Relaxed structures: InAs0.9375P0.0625/In0.1875Ga0.8125As on InAs0.25P0.75(001)

Each layer is strained to the substrate's lattice, and an alloy is one quasirandom cell.

Bulk In0.1875Ga0.8125As, strained in its (001) plane (In0.1875Ga0.8125As), relaxed in r2SCAN+rVV10:
{"group": "Pmm2", "cell": {"a": 8.393, "b": 8.393, "c": 11.081}, "sites": [["As", "2e", 0.2608, 0, 0.6949], ["As", "2e", 0.2624, 0, 0.1923], ["As", "2f", 0.2516, 0.5, 0.1852], ["As", "2f", 0.2625, 0.5, 0.6925], ["As", "2g", 0, 0.2498, 0.4223], ["As", "2g", 0, 0.2608, 0.9302], ["As", "2h", 0.5, 0.25, 0.9422], ["As", "2h", 0.5, 0.2516, 0.4397], ["Ga", "1b", 0, 0.5, 0.0611], ["Ga", "1c", 0.5, 0, 0.0636], ["Ga", "1c", 0.5, 0, 0.5638], ["Ga", "1d", 0.5, 0.5, 0.063], ["Ga", "1d", 0.5, 0.5, 0.5631], ["Ga", "4i", 0.2558, 0.2518, 0.3102], ["Ga", "4i", 0.256, 0.252, 0.8149], ["In", "1a", 0, 0, 0.0623], ["In", "1a", 0, 0, 0.5624], ["In", "1b", 0, 0.5, 0.5621]]}

A superlattice of the two layers (47 As, 20 Ga, 28 In and 1 P atoms), relaxed in r2SCAN:
96
Lattice="8.3934 0 0 0 8.3934 0 0 0 35.2996" pbc="T T T"
In 0 0.001 0.733
In 0 4.196 0.737
In 4.197 8.391 0.728
In 4.197 4.199 0.771
As 2.098 0.002 2.296
As 6.295 0.002 2.296
As 2.088 4.194 2.313
As 6.305 4.194 2.313
In 2.091 2.094 3.873
In 6.302 2.094 3.873
In 2.094 6.299 3.865
In 6.299 6.299 3.865
As 4.197 2.098 5.427
As 0 6.297 5.431
As 4.197 6.296 5.422
As 0 2.096 5.451
In 0 4.207 7.007
In 4.197 4.198 6.989
In 0 8.383 7.007
In 4.197 8.392 6.988
As 2.106 4.209 8.563
As 6.287 4.209 8.563
As 2.106 8.381 8.559
As 6.288 8.381 8.559
In 2.099 2.095 10.103
In 6.295 2.095 10.103
In 2.139 6.298 10.146
In 6.254 6.298 10.146
As 0 2.094 11.667
As 4.197 2.088 11.661
As 0 6.299 11.665
P 4.197 6.306 11.658
In 0 4.198 13.222
In 4.197 4.24 13.153
In 0 8.391 13.237
In 4.197 8.35 13.195
As 2.126 4.205 14.743
As 6.267 4.205 14.743
As 2.109 8.386 14.787
As 6.284 8.386 14.787
In 2.128 2.119 16.32
In 6.265 2.119 16.32
In 2.117 6.274 16.336
In 6.276 6.274 16.336
As 0 2.201 17.85
As 4.197 2.097 17.934
As 0 6.193 17.872
As 4.197 6.296 17.937
In 0 0.006 19.299
Ga 4.197 0 19.284
Ga 0 4.192 19.299
Ga 4.197 4.196 19.276
As 2.21 0.001 20.727
As 6.183 0.001 20.727
As 2.122 4.195 20.654
As 6.271 4.195 20.654
Ga 2.154 2.112 22.039
Ga 6.239 2.112 22.039
Ga 2.153 6.281 22.036
Ga 6.24 6.281 22.036
As 0 2.097 23.278
As 0 6.296 23.277
As 4.197 2.11 23.481
As 4.197 6.283 23.478
In 0 0 24.834
In 0 4.197 24.831
Ga 4.197 4.197 24.844
Ga 4.197 -0.001 24.853
As 2.191 0 26.304
As 6.203 0 26.304
As 2.205 4.197 26.278
As 6.189 4.197 26.278
Ga 2.154 2.115 27.636
Ga 6.239 2.115 27.636
Ga 2.154 6.279 27.637
Ga 6.24 6.279 27.637
As 0 2.188 28.899
As 0 6.206 28.901
As 4.197 2.098 29.061
As 4.197 6.296 29.06
Ga 0 4.196 30.34
In 0 0.001 30.359
Ga 4.197 0 30.418
Ga 4.197 4.197 30.407
As 2.087 4.197 31.738
As 6.306 4.197 31.738
As 2.179 0.001 31.826
As 6.214 0.001 31.826
Ga 2.108 2.118 33.132
Ga 6.285 2.118 33.132
Ga 2.104 6.276 33.129
Ga 6.289 6.276 33.129
As 0 2.1 34.456
As 4.197 2.122 34.482
As 0 6.293 34.458
As 4.197 6.271 34.478
